Relaxed point defects in Sc5S7 (C2/m)

Each is one defect in a periodic cell, named by the atoms that it adds and removes. Nearby atoms may have rearranged, and its site needn't be the most stable one. Unless it was free, the lattice is the bulk crystal's, which may come from another functional.

One interstitial He atom (HeS14Sc10), relaxed in r2SCAN with the lattice free:
25
Lattice="6.0407 -1.7992 -0.0292 6.0397 5.3943 -0.0304 3.2595 8.9898 10.7829" pbc="T T T"
Sc 11.98 3.576 -0.053
Sc 5.946 1.742 -0.011
S 1.672 1.747 0.528
S 7.702 3.574 0.519
Sc 3.075 3.561 1.7
Sc 9.054 5.359 1.97
S 4.879 1.747 2.291
S 4.874 5.374 2.28
He 3.529 3.564 3.616
S 7.825 3.601 3.85
S 7.831 7.117 3.852
Sc 12.195 7.153 4.529
Sc 6.129 5.362 4.574
S 10.594 5.362 5.352
S 10.765 8.951 5.683
Sc 9.031 7.145 6.22
Sc 2.989 5.372 6.262
S 7.323 8.939 6.944
S 7.312 5.377 6.964
S 10.28 7.122 8.464
S 10.281 10.784 8.473
Sc 12.09 8.945 8.606
Sc 6.102 7.163 8.771
S 13.504 10.738 10.118
S 7.423 8.965 10.201

One interstitial F atom (FS42Sc30), relaxed in r2SCAN with the lattice free:
73
Lattice="0 -10.7936 0 -12.0918 0 0.0045 8.7787 26.984 -10.7285" pbc="T T T"
Sc 2.74 18.002 -10.725
Sc 2.74 25.161 -10.725
S -1.572 17.971 -10.262
S -1.572 25.192 -10.262
S 4.477 19.797 -10.165
S -1.553 21.581 -10.18
S 4.477 23.366 -10.165
S 4.478 16.185 -10.146
Sc -0.233 16.185 -8.824
Sc 5.825 21.581 -8.753
Sc -0.204 12.589 -8.744
Sc 5.884 14.371 -8.686
Sc 5.884 17.998 -8.686
Sc -0.204 19.78 -8.744
S -4.359 16.185 -8.57
S -4.399 12.553 -8.458
S -4.399 19.816 -8.458
S 1.63 10.788 -8.433
S 1.627 14.392 -8.447
S 1.627 17.977 -8.447
S -1.386 7.17 -6.999
S -1.386 14.406 -6.999
S 4.628 8.996 -6.933
S -1.364 10.788 -6.878
S 4.628 12.579 -6.933
S 4.618 16.185 -6.932
Sc -3.15 5.391 -6.311
Sc -3.105 8.981 -6.261
Sc -3.105 12.595 -6.261
Sc 2.897 7.211 -6.207
Sc 2.891 10.788 -6.182
Sc 2.897 14.365 -6.207
S -4.748 3.607 -5.514
S -4.748 7.175 -5.514
S 1.366 5.391 -5.378
S 1.296 9.012 -5.361
S -4.676 10.788 -5.417
S 1.296 12.564 -5.361
Sc -6.231 1.792 -4.578
Sc -0.234 3.619 -4.583
Sc -6.265 5.391 -4.577
Sc -0.234 7.163 -4.583
Sc -6.231 8.99 -4.578
Sc -0.328 -0.006 -4.28
S -7.901 -0.006 -3.871
S -2.043 1.966 -3.937
S -1.984 5.391 -3.872
S -2.043 8.816 -3.937
S -7.977 3.588 -3.825
S -7.977 7.194 -3.825
S 1.428 -0.006 -2.38
S 1.07 -3.591 -2.333
S -4.979 -1.808 -2.312
F -1.131 -0.006 -2.275
S -4.979 1.796 -2.312
S 1.07 3.579 -2.333
S -4.994 5.391 -2.33
Sc -9.194 -5.403 -1.992
Sc -3.146 -3.622 -2.011
Sc -9.067 -1.869 -1.992
Sc -9.067 1.857 -1.992
Sc -3.146 3.611 -2.011
Sc -3.162 -0.006 -1.833
S -1.782 -5.403 -0.59
S -7.771 -0.006 -0.563
S -7.812 -7.18 -0.54
S -7.812 -3.625 -0.54
S -1.87 -8.905 -0.442
S -1.87 -1.9 -0.442
Sc -0.08 -0.006 -0.327
Sc -0.004 -7.189 -0.033
Sc -6.045 -5.403 0.001
Sc -0.004 -3.616 -0.033

One interstitial Mg atom (MgS42Sc30), relaxed in r2SCAN with the lattice free:
73
Lattice="0 -10.7707 0 -12.0919 0 -0.0025 8.7726 26.9268 -10.7806" pbc="T T T"
Sc 2.724 17.956 -10.754
Sc 2.724 21.56 -10.754
Sc 2.715 25.143 -10.777
Sc -3.313 16.274 -10.66
Sc -3.313 23.242 -10.66
S -1.573 25.143 -10.258
S 4.504 16.159 -10.21
S -1.525 17.982 -10.233
S 4.495 19.758 -10.216
S -1.525 21.534 -10.233
S 4.504 23.357 -10.21
Sc -0.201 12.586 -8.8
Sc -0.201 16.159 -8.8
Sc 5.816 17.969 -8.77
Sc -0.196 19.758 -8.796
Sc 5.816 21.547 -8.77
Sc 5.769 14.373 -8.654
S 1.644 10.786 -8.461
S 1.645 14.373 -8.478
S 1.644 17.96 -8.461
S -4.42 19.758 -8.507
S -4.44 12.587 -8.442
S -4.44 16.158 -8.442
S -1.423 7.185 -7.013
S -1.423 10.79 -7.013
S -1.391 14.373 -6.964
S 4.658 8.987 -6.945
S 4.662 12.566 -6.946
S 4.662 16.18 -6.946
Sc -3.182 8.987 -6.308
Sc -3.138 5.383 -6.214
Sc 2.91 7.201 -6.216
Sc 2.91 10.774 -6.216
Sc -3.138 12.592 -6.214
Sc 2.928 14.373 -6.239
S -4.707 3.602 -5.389
S 1.363 5.373 -5.431
S -4.687 7.196 -5.385
S 1.326 8.987 -5.362
S -4.687 10.779 -5.385
S 1.363 12.602 -5.431
Sc -0.234 7.084 -4.742
Sc -0.234 10.891 -4.742
Sc -6.254 1.797 -4.556
Sc -0.213 3.602 -4.56
Sc -6.254 5.407 -4.556
Sc -6.252 8.987 -4.556
S -1.981 8.987 -3.905
S -8.002 0.013 -3.818
S -1.958 1.801 -3.829
S -7.99 3.602 -3.831
S -1.958 5.403 -3.829
S -8.002 7.191 -3.818
S 1.069 -3.67 -2.325
S -4.976 -1.783 -2.301
Mg -0.24 -1.783 -2.324
S 1.069 0.103 -2.325
S -5.003 1.834 -2.294
S 1.112 3.602 -2.324
S -5.003 5.37 -2.294
Sc -9.087 -5.414 -1.978
Sc -9.051 -1.783 -1.973
Sc -9.087 1.847 -1.978
Sc -3.11 3.602 -1.958
Sc -3.211 -3.649 -1.948
Sc -3.211 0.082 -1.948
S -1.775 -8.961 -0.551
S -1.775 -5.377 -0.551
S -7.792 -7.169 -0.542
S -7.807 -3.584 -0.549
S -1.772 -1.783 -0.532
S -7.807 0.017 -0.549
Sc 0.007 -7.169 -0.034

One interstitial O atom (OS42Sc30), relaxed in r2SCAN with the lattice free:
73
Lattice="0 -10.8286 0 -12.0923 0 0.0082 8.7824 27.0716 -10.7193" pbc="T T T"
S -1.429 17.905 -10.334
Sc -3.175 19.85 -10.263
S -1.429 21.795 -10.334
S 4.484 16.214 -10.232
S 4.439 19.85 -10.201
S 4.484 23.486 -10.232
S -1.537 25.264 -10.166
Sc -0.237 19.85 -8.892
Sc 5.872 14.436 -8.784
Sc 5.742 17.957 -8.789
Sc 5.742 21.743 -8.789
Sc -0.155 12.651 -8.741
Sc -0.155 16.221 -8.741
O -2.185 19.85 -8.513
S 1.657 10.836 -8.443
S -4.385 12.624 -8.423
S 1.682 14.436 -8.425
S -4.385 16.247 -8.423
S 1.657 18.036 -8.443
S -4.829 19.85 -8.362
S 4.556 9.021 -6.88
S 4.655 12.63 -6.94
S -1.327 14.436 -6.871
S 4.655 16.242 -6.94
S -1.248 6.992 -6.821
S -1.248 11.051 -6.821
Sc -2.909 9.021 -6.687
Sc -3.072 5.382 -6.173
Sc 2.907 7.218 -6.188
Sc 2.907 10.825 -6.188
Sc -3.072 12.661 -6.173
Sc 2.953 14.436 -6.178
S -4.676 3.607 -5.368
S -4.602 7.235 -5.406
S -4.602 10.808 -5.406
S 1.35 9.021 -5.35
S 1.45 5.395 -5.209
S 1.45 12.648 -5.209
Sc -6.214 1.773 -4.556
Sc -6.214 5.442 -4.556
Sc -6.2 9.022 -4.598
Sc -0.225 7.215 -4.493
Sc -0.225 10.828 -4.493
Sc -0.151 3.607 -4.41
S -1.943 9.022 -3.885
S -7.933 -0.013 -3.837
S -1.928 1.826 -3.753
S -7.915 3.607 -3.838
S -1.928 5.389 -3.753
S -7.933 7.228 -3.837
S 1.079 -3.57 -2.311
S -4.95 -1.807 -2.341
S 1.079 -0.044 -2.311
S -4.944 1.81 -2.316
S -4.944 5.405 -2.316
S 1.04 3.607 -2.157
Sc -9.218 -5.404 -2.092
Sc -9.218 1.79 -2.092
Sc -3.124 -3.612 -2.049
Sc -9.143 -1.807 -2.009
Sc -3.124 -0.003 -2.049
Sc -3.087 3.607 -1.927
S -7.809 -7.221 -0.623
S -7.79 -3.592 -0.614
S -1.771 -1.807 -0.589
S -7.79 -0.022 -0.614
S -1.75 -9.02 -0.491
S -1.75 -5.423 -0.491
Sc -6.082 -9.04 -0.042
Sc -6.082 -5.403 -0.042
Sc -0.007 -3.602 -0.016
Sc -6.06 -1.807 -0.048
Sc -0.007 -0.012 -0.016

One interstitial C atom (CS42Sc30), relaxed in r2SCAN with the lattice free:
73
Lattice="0 -10.7472 0 -12.0376 0 0.0145 8.7485 26.8681 -10.8626" pbc="T T T"
Sc -3.299 16.12 -10.808
Sc 2.732 17.901 -10.843
Sc -3.306 19.698 -10.822
Sc -3.306 23.29 -10.822
Sc 2.732 25.086 -10.843
S -1.457 21.494 -10.588
S 4.489 16.12 -10.269
S -1.533 17.912 -10.267
S 4.489 19.699 -10.278
S 4.489 23.289 -10.278
S -1.533 25.076 -10.267
Sc -0.106 12.509 -9.063
Sc -0.106 19.732 -9.063
Sc 5.838 14.328 -8.804
Sc -0.189 16.12 -8.82
Sc 5.838 17.912 -8.804
Sc 5.858 21.494 -8.824
S 1.721 10.747 -8.563
S -4.39 12.554 -8.506
S 1.659 14.332 -8.529
S -4.355 16.12 -8.486
S 1.659 17.908 -8.529
S -4.39 19.687 -8.506
S -1.56 10.747 -7.812
S 4.625 8.961 -6.976
S 4.625 12.533 -6.976
S 4.631 16.12 -6.984
S -1.345 7.147 -6.943
S -1.345 14.346 -6.943
Sc 2.902 7.181 -6.264
Sc 2.88 10.747 -6.251
Sc 2.902 14.313 -6.264
Sc -3.068 5.373 -6.243
Sc -2.928 9.082 -6.23
Sc -2.928 12.411 -6.23
C -1.565 10.747 -6.101
S -4.724 10.747 -5.454
S -4.653 3.57 -5.419
S -4.653 7.176 -5.419
S 1.33 8.967 -5.4
S 1.33 12.526 -5.4
S 1.393 5.373 -5.33
Sc -6.228 1.794 -4.563
Sc -6.212 5.373 -4.577
Sc -6.228 8.952 -4.563
Sc -0.228 3.576 -4.548
Sc -0.228 7.17 -4.548
Sc -0.335 10.747 -4.45
S -7.94 3.581 -3.866
S -7.94 7.165 -3.866
S -7.95 -0.001 -3.827
S -1.94 5.373 -3.83
S -1.984 1.875 -3.696
S -1.984 8.871 -3.696
S 1.048 -3.54 -2.319
S -4.981 -1.78 -2.295
S -4.981 1.779 -2.295
S 1.048 3.539 -2.319
S -4.949 5.373 -2.316
S 1.092 -0.001 -2.239
Sc -9.177 -5.374 -2.146
Sc -3.12 -3.568 -1.964
Sc -9.136 -1.769 -1.972
Sc -9.136 1.768 -1.972
Sc -3.12 3.567 -1.964
Sc -3.128 -0.001 -1.942
S -7.739 -7.167 -0.623
S -7.739 -3.581 -0.623
S -1.78 -8.963 -0.488
S -1.769 -5.374 -0.535
S -1.78 -1.786 -0.488
S -7.784 -0.001 -0.523
Sc -5.997 -5.374 -0.01

One interstitial P atom (PS42Sc30), relaxed in r2SCAN with the lattice free:
73
Lattice="0.0056 -10.8655 -0.0074 -12.091 0.0062 0.106 8.8547 27.1519 -10.8333" pbc="T T T"
Sc 2.828 18.166 -10.751
Sc 2.825 21.713 -10.752
Sc 2.774 25.376 -10.736
S -1.458 21.752 -10.258
S -1.461 25.375 -10.274
S -1.46 18.131 -10.239
S 4.625 19.944 -10.191
S 4.502 16.332 -10.069
S 4.504 23.543 -10.062
Sc -0.139 12.69 -8.814
Sc -0.138 16.316 -8.803
Sc -0.14 19.946 -8.781
Sc 5.985 14.508 -8.729
Sc 6.01 18.156 -8.604
S 1.708 10.88 -8.488
Sc 6.025 10.862 -8.526
S -4.269 12.718 -8.474
S 1.686 14.505 -8.469
S -4.273 16.314 -8.472
S 1.693 18.131 -8.48
S -4.233 19.942 -8.422
S -1.313 7.251 -6.966
S 4.676 9.054 -6.985
S -1.3 10.902 -7.019
S 4.709 12.708 -6.962
S -1.322 14.498 -7.041
S 4.721 16.311 -6.957
Sc 2.984 7.272 -6.253
Sc 2.992 10.85 -6.258
Sc 3.04 14.509 -6.268
Sc -3.034 5.435 -6.233
Sc -3.03 12.688 -6.23
Sc -2.989 9.093 -6.062
S -4.855 10.896 -5.731
S -4.797 7.256 -5.642
S -4.659 3.636 -5.433
S 1.494 5.423 -5.426
S 1.381 9.054 -5.399
S 1.518 12.712 -5.431
Sc -0.099 3.606 -4.668
Sc -0.118 7.113 -4.605
Sc -0.077 10.994 -4.644
Sc -6.204 1.833 -4.516
Sc -6.198 5.453 -4.509
Sc -6.217 9.07 -4.511
S -1.835 1.965 -3.962
S -1.823 5.218 -3.96
P -2.249 -0.739 -3.764
S -7.909 0.014 -3.773
S -7.909 3.644 -3.765
S -7.917 7.263 -3.766
S -2.241 8.038 -3.704
S 1.135 -3.593 -2.356
S 1.145 0.027 -2.353
S -4.958 1.882 -2.26
S 1.12 3.639 -2.347
S -4.946 5.435 -2.253
S -5.044 -1.791 -2.204
Sc -3.056 3.659 -1.998
Sc -9.149 -5.408 -1.944
Sc -9.128 -1.775 -1.942
Sc -9.146 1.846 -1.934
Sc -3.303 -3.62 -1.563
Sc -3.301 0.077 -1.59
S -1.743 -9.004 -0.567
S -1.733 -5.415 -0.594
S -7.798 -7.211 -0.491
S -7.8 -3.606 -0.487
S -1.798 -1.777 -0.47
S -7.8 0.048 -0.483
Sc 0.001 -3.6 -0.075
Sc 0.005 0.037 -0.077
Sc 0.01 -7.21 -0.039
